Relaxed structures from a DFT study of one NO molecule in amorphous SiOCN with 11% H (modelled as Si40O40N18C10H14)

They can include metastable forms, forms that only their symmetry keeps from distorting, and reference structures, such as a clean host or a free molecule. Many lattices were held, and may come from another functional. Learned potentials proposed many of the starting structures, and made any amorphous part.

A cell of the film with one added NO (10 C, 14 H, 19 N, 41 O and 40 Si atoms, net moment 1 μB), relaxed in r2SCAN+rVV10:
124
Lattice="11.5815 -0.0167 -0.0418 -0.0167 11.3919 0.1708 -0.0417 0.1703 11.4235" pbc="T T T"
Si 0.802 3.092 0.302
Si 3.909 7.573 0.28
Si 6.079 5.603 0.439
O 5.463 7.092 0.458
N 6.763 2.416 0.744
Si 4.004 10.443 0.662
O 5.377 11.358 0.763
Si 5.273 1.57 0.96
Si 11.052 5.585 1.008
O 0.931 6.275 1.022
N 1.984 2.102 1.057
N 11.375 3.897 1.356
N 2.998 4.66 1.709
N 3.086 7.472 1.786
Si 7.235 3.527 2.037
O 8.839 3.614 1.96
N 6.426 5.065 2.015
Si 2.095 6.098 2.187
Si 2.864 2.971 2.307
N 10.302 6.414 2.297
H 9.283 6.462 2.308
N 3.692 10.135 2.31
H 6.187 8.207 2.418
H 11.24 1.146 2.627
Si 10.306 3.272 2.575
C 4.403 1.788 2.736
Si 3.803 8.494 2.923
N 10.563 1.683 3.174
C 5.521 7.836 3.21
Si 3.643 0.084 3.259
Si 6 6 3.424
O 6.921 2.963 3.513
O 1.951 3.17 3.645
O 10.452 4.279 3.835
Si 10.945 5.84 3.79
O 2.153 0.379 3.907
C 1.297 5.962 3.922
O 4.893 5.004 4.143
H 5.928 8.293 4.123
Si 5.729 2.169 4.264
N 2.854 8.467 4.316
H 7.909 7.177 4.352
O 6.424 0.738 4.598
H 8.111 5.43 4.596
C 7.387 6.25 4.607
Si 10.243 0.924 4.691
Si 1.718 4.308 4.803
O 4.32 10.744 4.754
O 8.94 11.324 4.878
O 10.205 6.486 5.067
Si 1.793 7.377 5.067
O -0.009 0.164 5.273
Si 1.592 0.128 5.426
Si 3.494 9.545 5.464
H 11.053 3.594 5.576
O 0.464 8.145 5.615
O 3.054 4.297 5.731
Si 4.633 4.542 5.695
Si 7.501 11.36 5.683
O 9.811 1.952 5.868
N 5.46 2.964 5.855
N 7.193 9.706 5.918
C 0.444 3.837 6.023
H 6.206 9.454 6.009
O 2.171 10.12 6.186
Si 10.739 7.458 6.263
O 4.572 8.727 6.344
H 0.86 2.895 6.415
Si 6.801 6.24 6.363
O 2.598 6.98 6.449
O 2.21 1.107 6.581
N 5.095 5.981 6.618
O 9.629 8.586 6.59
O 7.39 4.811 6.83
Si 4.077 7.309 7.072
Si 8.112 8.858 7.085
C 7.489 0.851 7.214
O 7.31 7.458 7.308
Si 9.219 1.707 7.363
Si 5.955 2.084 7.391
Si 0.296 4.773 7.587
C 11.075 6.407 7.725
O 4.572 1.32 7.814
O 8.975 3.178 7.901
Si 3.01 0.849 8.012
O 1.839 4.923 8.089
Si 7.783 4.182 8.239
H 10.094 6.25 8.187
O 10.487 1.179 8.343
H 0.104 6.963 8.505
O 8.218 9.73 8.469
N 4.089 7.965 8.649
O 11.37 3.639 8.659
O 3.208 10.686 8.695
O 3.902 3.849 8.814
Si 7.239 11.006 8.853
C 6.514 3.093 9.047
O 8.518 5.395 9.021
Si 2.303 3.748 9.085
O 5.753 10.309 9.059
C 1.951 1.881 9.193
Si 0.035 2.107 9.19
H 3.685 7.325 9.336
Si 4.291 9.577 9.28
O 0.42 9.532 9.518
Si 4.99 3.509 9.967
H 8.989 0.426 10.166
C 7.893 0.524 10.234
N 0.144 10.398 10.246
Si 7.519 2.352 10.56
Si 8.793 5.08 10.573
O 8.757 3.444 10.707
N 1.885 4.213 10.697
O 11.399 2.243 10.769
O 3.047 6.621 10.861
Si 2.691 1.648 10.977
N 4.303 2.257 10.988
N 4.89 4.83 11.03
N 4.031 9.29 11.006
O 10.157 5.791 11.054
O 7.52 5.78 11.243
H 7.584 11.358 11.303
Si 3.188 5.073 11.425
O 2.744 11.461 11.447

A cell of the film with one added NO (10 C, 14 H, 19 N, 41 O and 40 Si atoms, net moment 1 μB), relaxed in r2SCAN+rVV10:
124
Lattice="11.5815 -0.0167 -0.0418 -0.0167 11.3919 0.1708 -0.0417 0.1703 11.4235" pbc="T T T"
Si 0.807 3.092 0.297
Si 3.912 7.579 0.271
Si 6.079 5.611 0.429
O 5.469 7.102 0.442
N 6.77 2.423 0.736
Si 4.009 10.449 0.652
O 5.383 11.363 0.756
Si 5.279 1.576 0.951
N 1.992 2.106 1.048
Si 11.055 5.586 1.002
O 0.932 6.279 1.019
N 11.372 3.896 1.342
N 2.998 4.662 1.703
N 3.097 7.472 1.781
O 8.836 3.667 1.938
O 0.517 9.338 1.942
Si 7.234 3.544 2.026
N 6.418 5.076 2.007
Si 2.099 6.102 2.181
Si 2.866 2.974 2.302
H 9.283 6.433 2.312
N 10.303 6.41 2.296
N 3.696 10.14 2.301
H 6.189 8.212 2.409
N 11.554 10.209 2.419
H 10.89 1.025 2.478
Si 10.293 3.28 2.559
C 4.41 1.794 2.728
Si 3.808 8.499 2.916
N 10.486 1.684 3.148
Si 3.652 0.09 3.25
C 5.525 7.845 3.205
Si 5.999 6.008 3.417
O 6.929 2.975 3.501
O 1.956 3.172 3.642
O 10.47 4.267 3.828
Si 10.953 5.832 3.786
O 2.157 0.38 3.889
C 1.303 5.964 3.915
O 4.892 5.011 4.136
H 5.935 8.304 4.115
Si 5.74 2.177 4.254
H 7.911 7.179 4.346
N 2.853 8.476 4.306
O 6.439 0.746 4.584
H 8.109 5.432 4.59
C 7.387 6.253 4.601
Si 10.235 0.936 4.681
O 4.323 10.752 4.748
Si 1.722 4.311 4.799
O 8.954 11.306 4.892
O 10.21 6.471 5.065
Si 1.792 7.384 5.054
O -0.003 0.209 5.273
Si 1.596 0.147 5.411
Si 3.49 9.555 5.455
H 11.056 3.601 5.586
O 0.458 8.152 5.593
O 3.057 4.298 5.728
Si 4.635 4.546 5.688
Si 7.505 11.362 5.678
N 5.467 2.97 5.846
O 9.799 1.97 5.851
N 7.184 9.711 5.911
C 0.448 3.849 6.026
H 6.196 9.464 6.008
Si 10.737 7.463 6.249
O 2.163 10.132 6.171
O 4.564 8.735 6.337
H 0.867 2.909 6.423
Si 6.8 6.246 6.357
O 2.593 6.988 6.439
O 2.231 1.121 6.562
N 5.093 5.987 6.61
O 9.619 8.585 6.567
O 7.391 4.819 6.825
Si 4.074 7.316 7.063
Si 8.107 8.862 7.074
C 7.492 0.856 7.207
O 7.305 7.464 7.302
Si 9.223 1.715 7.352
Si 5.962 2.091 7.384
Si 0.305 4.794 7.586
C 11.088 6.431 7.721
O 4.58 1.327 7.811
O 8.98 3.184 7.894
Si 3.016 0.856 8
O 1.848 4.937 8.087
Si 7.79 4.19 8.233
H 10.113 6.278 8.198
O 10.499 1.194 8.33
H 0.128 6.994 8.486
O 8.216 9.734 8.457
N 4.088 7.97 8.641
O 11.371 3.663 8.661
O 3.208 10.691 8.68
O 3.908 3.853 8.805
Si 7.239 11.01 8.845
C 6.52 3.101 9.04
O 8.528 5.401 9.014
O 5.752 10.315 9.05
Si 2.31 3.756 9.078
C 1.953 1.888 9.181
Si 0.039 2.129 9.175
H 3.689 7.328 9.329
Si 4.289 9.583 9.27
Si 4.996 3.516 9.958
H 8.99 0.427 10.152
C 7.895 0.528 10.225
Si 7.523 2.358 10.551
Si 8.798 5.083 10.567
O 8.766 3.446 10.697
N 1.889 4.216 10.691
O 11.407 2.239 10.758
O 3.048 6.625 10.855
Si 2.698 1.655 10.967
N 4.312 2.261 10.977
N 4.891 4.836 11.022
N 4.034 9.296 10.997
O 10.158 5.801 11.05
O 7.52 5.777 11.234
H 7.587 11.363 11.295
Si 3.19 5.077 11.42
O 2.749 11.469 11.44

A cell of the film with one added NO (10 C, 14 H, 19 N, 41 O and 40 Si atoms, net moment 1 μB), relaxed in r2SCAN+rVV10:
124
Lattice="11.5815 -0.0167 -0.0418 -0.0167 11.3919 0.1708 -0.0417 0.1703 11.4235" pbc="T T T"
Si 0.81 3.096 0.291
Si 3.915 7.582 0.265
Si 6.083 5.614 0.423
O 5.471 7.105 0.436
Si 4.006 10.452 0.646
N 6.77 2.425 0.73
O 5.381 11.366 0.752
Si 5.279 1.579 0.946
N 1.993 2.11 1.043
Si 11.058 5.588 0.993
O 0.936 6.278 1.01
N 11.375 3.9 1.338
N 3.001 4.666 1.698
N 3.1 7.475 1.774
O 8.84 3.657 1.936
Si 7.237 3.544 2.02
N 6.424 5.079 2.001
Si 2.101 6.107 2.174
Si 2.869 2.978 2.296
H 9.284 6.44 2.3
N 10.305 6.415 2.284
N 3.689 10.144 2.295
H 6.192 8.216 2.399
N 0.338 9.063 2.415
H 10.984 1.055 2.5
Si 10.299 3.282 2.556
C 4.411 1.797 2.722
O 11.371 10.03 2.676
Si 3.81 8.504 2.909
N 10.511 1.688 3.148
Si 3.651 0.094 3.244
C 5.528 7.85 3.196
Si 6.003 6.013 3.41
O 6.929 2.978 3.496
O 1.957 3.177 3.635
O 10.468 4.278 3.821
Si 10.956 5.842 3.777
O 2.161 0.388 3.89
C 1.305 5.968 3.909
O 4.896 5.016 4.13
H 5.939 8.31 4.105
Si 5.741 2.179 4.249
H 7.913 7.186 4.341
N 2.861 8.478 4.302
O 6.441 0.749 4.579
H 8.113 5.439 4.583
C 7.39 6.26 4.594
Si 10.242 0.934 4.678
O 4.328 10.754 4.738
Si 1.724 4.315 4.792
O 8.956 11.312 4.882
Si 1.794 7.389 5.048
O 10.213 6.487 5.052
O 0.001 0.203 5.27
Si 1.601 0.15 5.409
Si 3.497 9.558 5.45
H 11.057 3.605 5.575
O 0.465 8.158 5.597
O 3.059 4.302 5.721
Si 4.638 4.55 5.682
Si 7.508 11.365 5.671
O 9.806 1.969 5.847
N 5.468 2.973 5.84
N 7.189 9.714 5.904
C 0.45 3.852 6.018
H 6.201 9.466 6.001
Si 10.741 7.469 6.244
O 2.173 10.136 6.167
O 4.571 8.738 6.332
H 0.867 2.911 6.413
Si 6.803 6.249 6.35
O 2.598 6.99 6.431
O 2.229 1.125 6.562
N 5.097 5.99 6.605
O 9.624 8.592 6.564
O 7.394 4.821 6.817
Si 4.077 7.319 7.057
Si 8.11 8.866 7.069
C 7.494 0.859 7.2
Si 9.225 1.717 7.347
O 7.31 7.467 7.297
Si 5.963 2.093 7.378
Si 0.305 4.796 7.578
C 11.086 6.431 7.713
O 4.581 1.33 7.805
O 8.981 3.187 7.887
Si 3.017 0.86 7.997
O 1.848 4.939 8.08
Si 7.791 4.192 8.225
H 10.11 6.277 8.186
O 10.5 1.196 8.326
H 0.123 6.993 8.481
O 8.217 9.737 8.453
N 4.088 7.974 8.634
O 11.371 3.665 8.653
O 3.208 10.695 8.677
O 3.909 3.858 8.799
Si 7.239 11.013 8.838
C 6.521 3.105 9.034
O 8.528 5.404 9.007
O 5.753 10.318 9.043
Si 2.311 3.76 9.072
C 1.954 1.893 9.177
Si 0.04 2.132 9.17
H 3.685 7.333 9.322
Si 4.29 9.587 9.265
Si 4.997 3.519 9.953
H 8.99 0.432 10.144
C 7.895 0.532 10.218
Si 7.524 2.361 10.544
Si 8.8 5.086 10.559
O 8.766 3.449 10.692
N 1.891 4.22 10.685
O 11.407 2.246 10.753
O 3.051 6.628 10.848
Si 2.699 1.659 10.962
N 4.312 2.264 10.972
N 4.894 4.839 11.017
O 10.161 5.801 11.041
N 4.035 9.299 10.992
O 7.524 5.781 11.227
H 7.588 11.366 11.288
Si 3.193 5.081 11.414
O 2.749 11.472 11.431

A cell of the film with one added NO (10 C, 14 H, 19 N, 41 O and 40 Si atoms, net moment 1 μB), relaxed in r2SCAN+rVV10:
124
Lattice="11.5815 -0.0167 -0.0418 -0.0167 11.3919 0.1708 -0.0417 0.1703 11.4235" pbc="T T T"
Si 0.795 3.103 0.34
Si 3.899 7.585 0.315
Si 6.071 5.615 0.475
O 5.454 7.104 0.492
Si 3.993 10.455 0.696
N 6.754 2.428 0.78
O 5.367 11.37 0.799
Si 5.264 1.582 0.996
Si 11.044 5.596 1.044
N 1.976 2.113 1.094
O 0.923 6.284 1.058
N 11.366 3.907 1.392
N 2.99 4.671 1.746
N 3.078 7.483 1.821
O 8.831 3.625 1.998
Si 7.227 3.539 2.073
N 6.42 5.077 2.051
Si 2.087 6.109 2.223
Si 2.857 2.982 2.344
N 10.295 6.424 2.333
H 9.276 6.474 2.345
N 3.682 10.147 2.345
H 6.181 8.219 2.451
Si 10.298 3.283 2.613
H 11.227 1.155 2.662
C 4.394 1.799 2.772
Si 3.796 8.506 2.957
N 10.555 1.694 3.213
C 5.514 7.849 3.243
Si 3.635 0.094 3.295
O 6.911 2.976 3.549
Si 5.994 6.013 3.459
O 1.943 3.182 3.681
Si 10.938 5.852 3.827
O 2.147 0.389 3.946
O 10.446 4.291 3.872
C 1.29 5.974 3.958
O 4.887 5.016 4.179
H 5.921 8.307 4.156
Si 5.72 2.181 4.301
H 7.901 7.192 4.388
N 2.851 8.476 4.351
O 6.416 0.751 4.635
H 8.105 5.446 4.632
C 7.38 6.264 4.643
Si 10.237 0.932 4.729
Si 1.71 4.32 4.839
O 4.317 10.753 4.786
O 8.931 11.336 4.914
O 10.2 6.499 5.104
Si 1.786 7.389 5.102
O -0.017 0.165 5.305
Si 1.583 0.133 5.464
Si 3.492 9.555 5.498
H 11.046 3.605 5.615
O 0.458 8.161 5.647
Si 4.626 4.554 5.731
Si 7.492 11.372 5.719
O 3.046 4.31 5.767
O 9.811 1.957 5.91
N 5.45 2.975 5.892
H 6.197 9.465 6.044
N 7.184 9.719 5.954
C 0.437 3.851 6.061
O 2.171 10.128 6.222
Si 10.734 7.475 6.298
Si 6.794 6.253 6.398
O 4.567 8.737 6.38
H 0.855 2.91 6.455
O 2.589 6.993 6.487
O 2.196 1.115 6.619
O 9.62 8.6 6.623
N 5.087 5.992 6.654
O 7.381 4.824 6.864
Si 4.07 7.321 7.107
Si 8.103 8.87 7.12
C 7.479 0.863 7.25
O 7.302 7.471 7.345
Si 9.209 1.718 7.402
Si 5.944 2.094 7.428
Si 0.289 4.79 7.623
C 11.068 6.424 7.76
O 4.559 1.33 7.851
O 8.965 3.191 7.932
Si 2.996 0.858 8.049
O 1.831 4.937 8.127
H 10.086 6.267 8.22
Si 7.774 4.194 8.273
O 10.471 1.195 8.393
H 0.094 6.977 8.545
O 8.212 9.744 8.504
O 11.357 3.658 8.696
N 4.084 7.974 8.685
O 3.201 10.692 8.729
O 3.894 3.861 8.85
N 0.397 10.035 8.885
Si 7.231 11.018 8.889
C 6.505 3.106 9.083
Si 2.296 3.762 9.122
O 8.51 5.407 9.055
O 5.747 10.32 9.094
C 1.94 1.894 9.229
Si 0.025 2.128 9.224
Si 4.287 9.586 9.317
H 3.687 7.331 9.374
O 0.229 9.345 9.81
Si 4.982 3.522 10.003
H 8.976 0.434 10.207
C 7.881 0.536 10.271
Si 7.509 2.365 10.596
Si 8.785 5.092 10.607
O 8.749 3.456 10.742
N 1.877 4.225 10.735
O 11.392 2.252 10.804
O 3.038 6.632 10.895
Si 2.683 1.661 11.012
N 4.296 2.269 11.023
N 4.024 9.301 11.042
N 4.882 4.842 11.066
O 10.148 5.802 11.091
O 7.511 5.791 11.276
H 7.565 11.371 11.339
Si 3.18 5.085 11.462
O 2.735 11.474 11.48

A cell of the film with one added NO (10 C, 14 H, 19 N, 41 O and 40 Si atoms, net moment 1 μB), relaxed in r2SCAN+rVV10:
124
Lattice="11.5815 -0.0167 -0.0418 -0.0167 11.3919 0.1708 -0.0417 0.1703 11.4235" pbc="T T T"
Si 0.8 3.094 0.28
Si 3.902 7.58 0.253
Si 6.072 5.61 0.41
O 5.457 7.099 0.427
Si 4.003 10.45 0.634
N 6.761 2.423 0.717
O 5.376 11.364 0.739
Si 5.271 1.577 0.933
N 1.982 2.105 1.032
Si 11.046 5.587 0.984
O 0.923 6.279 1
O 0.392 9.777 1.228
N 11.367 3.898 1.327
N 2.991 4.664 1.685
N 3.081 7.477 1.76
O 8.833 3.646 1.924
Si 7.23 3.54 2.008
N 6.417 5.075 1.988
Si 2.09 6.103 2.162
Si 2.859 2.975 2.284
H 9.276 6.448 2.29
N 10.296 6.415 2.276
N 0.204 10.058 2.342
N 3.685 10.142 2.282
H 6.182 8.213 2.388
H 11.033 1.058 2.514
Si 10.293 3.275 2.544
C 4.403 1.795 2.709
Si 3.798 8.501 2.896
N 10.513 1.682 3.137
Si 3.646 0.091 3.233
C 5.516 7.845 3.182
Si 5.993 6.008 3.397
O 6.921 2.973 3.484
O 1.947 3.175 3.622
O 10.456 4.273 3.809
Si 10.942 5.836 3.767
O 2.156 0.388 3.877
C 1.293 5.966 3.897
O 4.886 5.011 4.117
H 5.924 8.304 4.093
Si 5.731 2.177 4.236
H 7.902 7.184 4.328
N 2.851 8.471 4.289
O 6.427 0.746 4.568
H 8.103 5.437 4.57
C 7.379 6.257 4.582
Si 10.233 0.925 4.662
O 4.321 10.747 4.726
Si 1.713 4.313 4.78
O 8.94 11.312 4.862
O 10.202 6.477 5.046
Si 1.784 7.385 5.037
O -0.012 0.178 5.242
Si 1.588 0.138 5.393
Si 3.489 9.551 5.436
H 11.047 3.602 5.563
O 0.453 8.152 5.582
O 3.049 4.3 5.708
Si 4.627 4.547 5.669
Si 7.495 11.362 5.657
O 9.806 1.955 5.839
N 5.457 2.97 5.827
N 7.179 9.71 5.891
C 0.439 3.849 6.006
H 6.191 9.461 5.987
Si 10.73 7.464 6.233
O 2.164 10.128 6.153
Si 6.793 6.246 6.337
O 4.563 8.732 6.319
H 0.857 2.908 6.401
O 2.587 6.987 6.422
O 2.207 1.115 6.55
N 5.087 5.986 6.592
O 9.614 8.588 6.551
O 7.384 4.818 6.804
Si 4.067 7.315 7.045
Si 8.1 8.862 7.056
C 7.484 0.855 7.187
Si 9.216 1.71 7.335
O 7.299 7.463 7.284
Si 5.951 2.089 7.364
Si 0.295 4.792 7.567
C 11.078 6.429 7.703
O 4.566 1.326 7.787
O 8.971 3.182 7.869
Si 3.003 0.854 7.983
O 1.838 4.934 8.069
Si 7.782 4.187 8.21
H 10.102 6.276 8.179
O 10.488 1.19 8.32
O 8.206 9.733 8.44
H 0.118 6.991 8.469
O 11.36 3.661 8.641
N 4.079 7.97 8.623
O 3.197 10.691 8.665
O 3.899 3.853 8.787
Si 7.23 11.009 8.826
C 6.512 3.1 9.02
O 8.52 5.398 8.993
O 5.742 10.316 9.03
Si 2.301 3.755 9.06
C 1.944 1.888 9.165
Si 0.029 2.128 9.16
H 3.676 7.33 9.31
Si 4.28 9.583 9.252
Si 4.988 3.516 9.94
H 8.98 0.425 10.136
C 7.885 0.527 10.206
Si 7.515 2.357 10.531
Si 8.789 5.082 10.546
O 11.397 2.243 10.742
O 8.756 3.446 10.678
N 1.882 4.216 10.673
O 3.039 6.625 10.836
Si 2.69 1.656 10.949
N 4.303 2.262 10.96
N 4.883 4.836 11.003
O 10.149 5.798 11.032
N 4.027 9.296 10.979
O 7.512 5.778 11.212
H 7.573 11.363 11.275
Si 3.183 5.078 11.401
O 2.745 11.47 11.42

A cell of the film with one added NO (10 C, 14 H, 19 N, 41 O and 40 Si atoms, net moment 1 μB), relaxed in r2SCAN+rVV10:
124
Lattice="11.5815 -0.0167 -0.0418 -0.0167 11.3919 0.1708 -0.0417 0.1703 11.4235" pbc="T T T"
Si 0.808 3.094 0.306
Si 3.909 7.579 0.281
Si 6.08 5.611 0.439
O 5.463 7.099 0.458
N 6.769 2.419 0.745
Si 4.009 10.448 0.662
O 5.383 11.362 0.765
Si 5.278 1.574 0.961
Si 11.053 5.584 1.011
O 0.931 6.274 1.024
N 1.99 2.106 1.059
N 11.374 3.896 1.355
N 3 4.663 1.712
N 3.085 7.477 1.786
Si 7.236 3.536 2.036
O 8.84 3.64 1.954
N 6.425 5.071 2.015
N 8.626 9.28 2.074
Si 2.097 6.101 2.188
O 9.547 9.983 2.184
Si 2.868 2.974 2.311
N 10.305 6.412 2.302
H 9.287 6.474 2.317
N 3.697 10.139 2.311
H 6.18 8.203 2.417
H 11.076 1.08 2.549
Si 10.301 3.276 2.573
C 4.409 1.793 2.737
Si 3.802 8.498 2.923
N 10.528 1.681 3.167
C 5.516 7.837 3.212
Si 3.649 0.087 3.259
Si 5.999 6.004 3.424
O 6.928 2.969 3.512
O 1.955 3.174 3.649
O 10.462 4.272 3.838
Si 10.949 5.835 3.794
O 2.161 0.385 3.906
C 1.3 5.964 3.924
O 4.895 5.003 4.144
H 5.928 8.297 4.121
Si 5.736 2.175 4.264
H 7.906 7.182 4.346
N 2.852 8.473 4.315
O 6.432 0.743 4.595
H 8.112 5.436 4.594
C 7.387 6.255 4.607
Si 10.242 0.927 4.693
Si 1.721 4.311 4.807
O 4.325 10.747 4.755
O 8.945 11.317 4.89
O 10.208 6.478 5.072
Si 1.792 7.382 5.065
O -0.006 0.171 5.267
Si 1.595 0.136 5.422
Si 3.494 9.55 5.463
H 11.055 3.603 5.589
O 0.461 8.149 5.61
O 3.057 4.298 5.736
Si 4.636 4.544 5.696
Si 7.501 11.363 5.688
O 9.815 1.955 5.87
N 5.464 2.967 5.856
N 7.189 9.709 5.915
C 0.447 3.848 6.032
H 6.201 9.458 6.007
O 2.171 10.127 6.184
Si 10.737 7.462 6.26
O 4.57 8.73 6.343
H 0.864 2.906 6.427
Si 6.802 6.243 6.362
O 2.596 6.985 6.449
O 2.211 1.113 6.58
N 5.095 5.984 6.618
O 9.622 8.588 6.579
O 7.393 4.816 6.83
Si 4.077 7.313 7.071
Si 8.108 8.86 7.082
C 7.491 0.854 7.216
O 7.308 7.461 7.309
Si 9.223 1.709 7.366
Si 5.957 2.087 7.393
Si 0.303 4.79 7.593
C 11.083 6.425 7.729
O 4.572 1.324 7.815
O 8.978 3.181 7.9
Si 3.009 0.853 8.011
O 1.845 4.933 8.095
Si 7.788 4.186 8.238
H 10.107 6.27 8.202
O 10.496 1.189 8.349
H 0.12 6.987 8.498
O 8.213 9.731 8.466
N 4.089 7.969 8.649
O 11.368 3.659 8.667
O 3.204 10.689 8.693
O 3.907 3.852 8.814
Si 7.237 11.007 8.855
C 6.519 3.098 9.048
O 8.526 5.398 9.02
Si 2.309 3.754 9.087
O 5.75 10.315 9.058
C 1.951 1.887 9.194
Si 0.037 2.128 9.188
H 3.689 7.327 9.337
Si 4.288 9.582 9.28
Si 4.995 3.515 9.968
H 8.988 0.422 10.168
C 7.893 0.525 10.236
Si 7.522 2.355 10.56
Si 8.795 5.084 10.574
O 8.761 3.448 10.707
N 1.889 4.216 10.7
O 11.404 2.244 10.77
O 3.048 6.625 10.862
Si 2.698 1.654 10.978
N 4.31 2.261 10.988
N 4.893 4.835 11.03
N 4.034 9.294 11.006
O 10.156 5.798 11.059
O 7.519 5.785 11.239
H 7.579 11.359 11.304
Si 3.192 5.077 11.428
O 2.752 11.468 11.448

A cell of the film with one added NO (10 C, 14 H, 19 N, 41 O and 40 Si atoms, net moment 1 μB), relaxed in r2SCAN+rVV10:
124
Lattice="11.5815 -0.0167 -0.0418 -0.0167 11.3919 0.1708 -0.0417 0.1703 11.4235" pbc="T T T"
Si 0.785 3.096 0.249
Si 3.891 7.575 0.222
Si 6.062 5.606 0.38
O 5.445 7.095 0.398
Si 3.984 10.446 0.603
N 6.745 2.418 0.686
O 5.358 11.36 0.705
Si 5.254 1.572 0.903
N 1.965 2.104 1.002
Si 11.034 5.588 0.954
O 0.913 6.276 0.966
N 11.357 3.9 1.302
N 2.98 4.662 1.653
N 3.07 7.474 1.729
O 8.821 3.618 1.904
Si 7.217 3.53 1.98
N 6.411 5.069 1.957
Si 2.077 6.101 2.13
N 10.285 6.416 2.243
Si 2.847 2.973 2.252
H 9.266 6.466 2.254
N 3.673 10.137 2.251
H 6.172 8.21 2.357
Si 10.287 3.275 2.521
H 11.212 1.145 2.565
C 4.385 1.79 2.679
Si 3.787 8.497 2.863
N 10.544 1.685 3.12
C 5.506 7.84 3.15
Si 3.626 0.085 3.201
Si 5.985 6.004 3.366
O 6.902 2.967 3.455
O 1.934 3.173 3.59
Si 10.928 5.843 3.736
O 10.435 4.282 3.781
O 2.138 0.38 3.852
C 1.281 5.965 3.866
O 4.878 5.008 4.086
H 5.912 8.299 4.062
Si 5.712 2.172 4.207
H 7.892 7.183 4.296
N 2.842 8.467 4.258
O 6.408 0.742 4.542
H 8.095 5.437 4.541
Si 10.228 0.923 4.636
C 7.37 6.256 4.551
Si 1.701 4.312 4.747
O 4.309 10.744 4.692
O 8.923 11.325 4.822
O 10.191 6.49 5.014
Si 1.777 7.381 5.008
O 11.556 0.141 5.17
Si 1.575 0.126 5.37
Si 3.484 9.547 5.404
H 11.036 3.599 5.524
Si 4.617 4.545 5.638
O 0.449 8.154 5.552
Si 7.483 11.362 5.627
O 3.038 4.301 5.674
O 9.801 1.948 5.816
N 5.441 2.966 5.799
N 7.175 9.709 5.862
C 0.427 3.844 5.97
H 6.188 9.456 5.953
O 2.164 10.121 6.128
Si 10.727 7.468 6.207
Si 6.784 6.245 6.307
O 4.558 8.728 6.287
H 0.844 2.902 6.364
O 2.579 6.983 6.392
O 2.189 1.109 6.524
O 9.613 8.594 6.531
N 5.078 5.984 6.562
O 7.371 4.815 6.772
Si 4.059 7.312 7.014
Si 8.095 8.861 7.028
C 7.47 0.853 7.157
Si 9.201 1.709 7.308
Si 5.935 2.086 7.335
O 7.295 7.461 7.255
Si 0.281 4.785 7.532
C 11.064 6.42 7.67
O 4.551 1.321 7.758
O 8.956 3.182 7.838
Si 2.987 0.851 7.955
O 1.824 4.928 8.034
H 10.083 6.264 8.134
Si 7.765 4.185 8.18
O 10.465 1.189 8.297
H 0.096 6.977 8.445
O 8.202 9.734 8.412
O 11.347 3.654 8.606
N 4.068 7.968 8.592
O 3.187 10.686 8.638
N 0.335 9.844 8.67
O 3.883 3.848 8.757
Si 7.221 11.009 8.796
C 6.496 3.096 8.99
Si 2.285 3.751 9.029
O 8.504 5.397 8.961
O 5.735 10.311 8.999
C 1.927 1.883 9.137
Si 0.013 2.124 9.133
Si 4.274 9.579 9.223
H 3.663 7.328 9.279
O 0.103 10.002 9.801
Si 4.973 3.511 9.91
H 8.969 0.424 10.111
C 7.873 0.526 10.178
Si 7.5 2.355 10.502
Si 8.776 5.082 10.514
O 8.74 3.446 10.65
N 1.867 4.215 10.642
O 11.381 2.248 10.713
O 3.029 6.623 10.803
Si 2.672 1.651 10.921
N 4.285 2.26 10.931
N 4.014 9.292 10.948
N 4.872 4.832 10.973
O 10.138 5.793 11
O 7.5 5.782 11.179
H 7.56 11.361 11.246
Si 3.171 5.075 11.37
O 2.725 11.464 11.388
